Relaxed structures from a DFT study of the etch step (*Si)(*SiF)2SiF + H(g) → (*SiF)2SiHF + *Si• (H• breaking the Si-Si back bond) on Si(110), with one F on each top Si atom

They can include metastable forms, forms that only their symmetry keeps from distorting, and reference structures, such as a clean host or a free molecule. Many lattices were held, and may come from another functional. Learned potentials proposed many of the starting structures, and made any amorphous part.

A slab (12 F, 13 H and 60 Si atoms, net moment 1 μB), relaxed in r2SCAN+rVV10 with the first 24 atoms held:
85
Lattice="11.531 0 0 0 10.8715 0 0 0 25" pbc="T T F"
H 0 0.874 6
H 3.844 0.874 6
H 7.687 0.874 6
H 1.922 3.203 6
H 5.766 3.203 6
H 9.609 3.203 6
H 0 6.309 6
H 3.844 6.309 6
H 7.687 6.309 6
H 1.922 8.639 6
H 5.766 8.639 6
H 9.609 8.639 6
Si 0 0 7.214
Si 3.844 0 7.214
Si 7.687 0 7.214
Si 1.922 4.077 7.214
Si 5.766 4.077 7.214
Si 9.609 4.077 7.214
Si 0 5.436 7.214
Si 3.844 5.436 7.214
Si 7.687 5.436 7.214
Si 1.922 9.513 7.214
Si 5.766 9.513 7.214
Si 9.609 9.513 7.214
Si 0 1.356 9.125
Si 3.841 1.358 9.131
Si 7.69 1.358 9.131
Si 1.921 2.717 9.126
Si 5.765 2.712 9.116
Si 9.61 2.717 9.126
Si 0 6.793 9.128
Si 3.844 6.799 9.125
Si 7.687 6.799 9.125
Si 1.92 8.154 9.132
Si 5.766 8.155 9.122
Si 9.611 8.154 9.132
Si 1.928 4.086 11.036
Si 5.765 4.087 11.021
Si 9.602 4.085 11.037
Si -0.001 5.433 11.046
Si 3.844 5.441 11.041
Si 7.686 5.44 11.041
Si 5.765 9.52 11.033
Si -0.001 10.865 11.039
Si 3.838 10.864 11.047
Si 7.692 10.865 11.048
Si 1.918 9.503 11.06
Si 9.611 9.504 11.061
Si 0 1.398 12.918
Si 1.936 2.731 12.95
Si 5.765 2.659 12.854
Si 5.765 8.16 12.939
Si 3.841 1.342 12.98
Si 7.688 1.342 12.982
Si 9.594 2.731 12.951
Si -0.001 6.78 12.974
Si 3.854 6.783 12.968
Si 7.676 6.783 12.967
Si 1.923 8.148 12.993
Si 9.606 8.147 12.993
Si 0 0.061 14.828
Si 1.948 4.071 14.881
Si 9.581 4.072 14.881
Si -0.001 5.397 14.888
Si 5.765 9.49 14.878
Si 1.888 9.556 14.897
Si 9.643 9.555 14.897
Si 3.849 10.844 14.912
Si 7.682 10.843 14.914
Si 3.78 5.548 14.979
Si 7.75 5.551 14.978
F 5.772 2.997 15.731
Si 5.767 4.607 15.84
F 0 1.008 16.127
F 3.421 6.664 16.089
F 8.111 6.669 16.087
F 5.764 8.467 16.124
F 3.86 0.903 16.219
F 7.673 0.899 16.224
F 1.965 3.11 16.168
F 9.558 3.111 16.168
F 0 6.346 16.183
F 1.76 8.721 16.259
F 9.775 8.722 16.259
H 5.765 4.939 17.287

A slab (12 F, 13 H and 60 Si atoms, net moment 1 μB), relaxed in r2SCAN+rVV10 with the first 24 atoms held:
85
Lattice="11.531 0 0 0 10.8715 0 0 0 25" pbc="T T F"
H 0 0.874 6
H 3.844 0.874 6
H 7.687 0.874 6
H 1.922 3.203 6
H 5.766 3.203 6
H 9.609 3.203 6
H 0 6.309 6
H 3.844 6.309 6
H 7.687 6.309 6
H 1.922 8.639 6
H 5.766 8.639 6
H 9.609 8.639 6
Si 0 0 7.214
Si 3.844 0 7.214
Si 7.687 0 7.214
Si 1.922 4.077 7.214
Si 5.766 4.077 7.214
Si 9.609 4.077 7.214
Si 0 5.436 7.214
Si 3.844 5.436 7.214
Si 7.687 5.436 7.214
Si 1.922 9.513 7.214
Si 5.766 9.513 7.214
Si 9.609 9.513 7.214
Si 0 1.356 9.124
Si 3.845 1.355 9.134
Si 7.686 1.356 9.133
Si 1.923 2.713 9.123
Si 5.765 2.713 9.125
Si 9.608 2.713 9.123
Si 0 6.799 9.127
Si 3.844 6.799 9.121
Si 7.686 6.799 9.121
Si 1.926 8.157 9.128
Si 5.766 8.158 9.128
Si 9.605 8.157 9.128
Si 1.925 4.075 11.036
Si 5.765 4.082 11.035
Si 9.606 4.075 11.036
Si 0 5.422 11.032
Si 3.845 5.433 11.029
Si 7.686 5.433 11.029
Si 1.931 9.514 11.049
Si 5.766 9.517 11.049
Si 9.6 9.514 11.049
Si 0 10.853 11.029
Si 3.852 0.012 11.067
Si 7.679 0.012 11.067
Si 0 1.337 12.936
Si 1.915 2.701 12.942
Si 9.616 2.702 12.942
Si 3.851 6.781 12.947
Si 7.68 6.78 12.948
Si 3.866 1.378 13.001
Si 7.666 1.378 13.001
Si 5.765 2.789 12.983
Si 0 6.772 12.95
Si 1.92 8.138 12.957
Si 9.611 8.137 12.957
Si 5.765 8.16 12.967
Si 1.899 4.045 14.865
Si 9.631 4.045 14.866
Si 0 5.414 14.877
Si 3.793 5.409 14.863
Si 7.737 5.408 14.863
Si 1.913 9.506 14.872
Si 5.765 9.516 14.903
Si 9.617 9.506 14.872
Si 3.833 10.85 14.912
Si 0 10.857 14.86
Si 7.697 10.85 14.912
Si 5.765 4.108 15.155
F 5.765 2.645 15.853
F 0 0.941 16.15
F 3.696 6.423 16.105
F 7.833 6.422 16.107
F 1.915 3.098 16.161
F 9.614 3.098 16.161
F 0 6.361 16.17
F 5.767 8.531 16.172
F 1.887 8.585 16.185
F 9.644 8.586 16.185
F 3.756 0.847 16.257
F 7.774 0.847 16.257
H 5.763 4.912 16.472

A slab (12 F, 13 H and 60 Si atoms, net moment 1 μB), relaxed in r2SCAN+rVV10 with the first 24 atoms held:
85
Lattice="11.531 0 0 0 10.8715 0 0 0 25" pbc="T T F"
H 0 0.874 6
H 3.844 0.874 6
H 7.687 0.874 6
H 1.922 3.203 6
H 5.766 3.203 6
H 9.609 3.203 6
H 0 6.309 6
H 3.844 6.309 6
H 7.687 6.309 6
H 1.922 8.639 6
H 5.766 8.639 6
H 9.609 8.639 6
Si 0 0 7.214
Si 3.844 0 7.214
Si 7.687 0 7.214
Si 1.922 4.077 7.214
Si 5.766 4.077 7.214
Si 9.609 4.077 7.214
Si 0 5.436 7.214
Si 3.844 5.436 7.214
Si 7.687 5.436 7.214
Si 1.922 9.513 7.214
Si 5.766 9.513 7.214
Si 9.609 9.513 7.214
Si 0 1.354 9.126
Si 3.841 1.356 9.132
Si 7.691 1.356 9.132
Si 1.921 2.715 9.126
Si 5.766 2.71 9.113
Si 9.611 2.715 9.126
Si 0 6.793 9.127
Si 3.843 6.8 9.124
Si 7.688 6.8 9.125
Si 1.92 8.154 9.131
Si 5.766 8.156 9.124
Si 9.611 8.154 9.131
Si 1.928 4.083 11.036
Si 5.765 4.089 11.013
Si 9.604 4.083 11.036
Si 0 5.431 11.045
Si 3.845 5.439 11.037
Si 7.687 5.439 11.038
Si 5.766 9.52 11.038
Si 0 10.859 11.04
Si 1.92 9.499 11.061
Si 9.612 9.5 11.06
Si 3.838 10.863 11.05
Si 7.694 10.864 11.051
Si 5.766 2.657 12.839
Si 0.001 1.386 12.923
Si 1.933 2.726 12.949
Si 5.766 8.158 12.945
Si 3.841 1.345 12.981
Si 7.691 1.345 12.981
Si 9.6 2.726 12.95
Si 0.001 6.777 12.972
Si 3.858 6.777 12.966
Si 7.675 6.777 12.967
Si 1.927 8.141 12.991
Si 9.607 8.142 12.991
Si 0.002 0.046 14.836
Si 1.944 4.067 14.879
Si 9.59 4.067 14.88
Si 0.001 5.399 14.888
Si 1.897 9.546 14.896
Si 5.767 9.496 14.882
Si 9.639 9.547 14.896
Si 3.849 10.848 14.911
Si 7.686 10.847 14.911
Si 3.789 5.523 14.966
Si 7.745 5.524 14.967
F 5.769 2.941 15.692
Si 5.768 4.551 15.808
F 0.002 0.993 16.134
F 3.466 6.637 16.091
F 8.071 6.637 16.093
F 5.767 8.485 16.137
F 3.848 0.901 16.221
F 7.686 0.901 16.221
F 1.963 3.108 16.168
F 9.57 3.108 16.169
F 0.002 6.348 16.182
F 1.79 8.702 16.254
F 9.75 8.702 16.253
H 5.767 4.879 17.256

A slab (12 F, 13 H and 60 Si atoms, net moment 1 μB), relaxed in r2SCAN+rVV10 with the first 24 atoms held:
85
Lattice="11.531 0 0 0 10.8715 0 0 0 25" pbc="T T F"
H 0 0.874 6
H 3.844 0.874 6
H 7.687 0.874 6
H 1.922 3.203 6
H 5.766 3.203 6
H 9.609 3.203 6
H 0 6.31 6
H 3.844 6.31 6
H 7.687 6.31 6
H 1.922 8.639 6
H 5.766 8.639 6
H 9.609 8.639 6
Si 0 0 7.214
Si 3.844 0 7.214
Si 7.687 0 7.214
Si 1.922 4.077 7.214
Si 5.766 4.077 7.214
Si 9.609 4.077 7.214
Si 0 5.436 7.214
Si 3.844 5.436 7.214
Si 7.687 5.436 7.214
Si 1.922 9.513 7.214
Si 5.766 9.513 7.214
Si 9.609 9.513 7.214
Si 0.001 1.354 9.128
Si 3.842 1.359 9.129
Si 7.69 1.359 9.129
Si 1.92 2.717 9.126
Si 5.766 2.713 9.119
Si 9.612 2.717 9.126
Si 0.001 6.796 9.127
Si 3.843 6.799 9.125
Si 7.688 6.799 9.125
Si 1.921 8.155 9.132
Si 5.766 8.154 9.123
Si 9.611 8.154 9.131
Si 1.924 4.086 11.036
Si 5.766 4.093 11.023
Si 9.608 4.086 11.036
Si 0.001 5.441 11.048
Si 3.841 5.441 11.04
Si 7.69 5.44 11.041
Si 5.767 9.514 11.039
Si 0.001 10.86 11.043
Si 3.842 10.862 11.043
Si 7.691 10.863 11.043
Si 1.922 9.502 11.063
Si 9.611 9.501 11.062
Si 0.001 1.384 12.931
Si 5.766 2.669 12.864
Si 5.767 8.147 12.947
Si 3.839 1.348 12.969
Si 7.694 1.349 12.968
Si 1.929 2.731 12.95
Si 9.604 2.732 12.951
Si 0.001 6.787 12.978
Si 3.855 6.772 12.974
Si 7.679 6.771 12.975
Si 1.932 8.149 12.997
Si 9.602 8.149 12.996
Si 0.003 0.045 14.849
Si 1.938 4.072 14.882
Si 9.596 4.072 14.884
Si 0.001 5.403 14.891
Si 5.768 9.491 14.876
Si 1.905 9.555 14.907
Si 9.633 9.554 14.904
Si 3.861 10.856 14.899
Si 7.677 10.855 14.897
Si 3.799 5.501 14.966
Si 7.735 5.5 14.967
H 5.766 2.976 15.58
Si 5.766 4.453 15.75
F 0.003 0.991 16.147
F 3.513 6.602 16.109
F 8.023 6.599 16.111
F 5.768 8.503 16.143
F 3.92 0.954 16.181
F 7.623 0.952 16.18
F 1.953 3.1 16.161
F 9.585 3.099 16.162
F 0.003 6.355 16.183
F 9.726 8.689 16.249
F 1.813 8.691 16.252
F 5.765 4.765 17.321
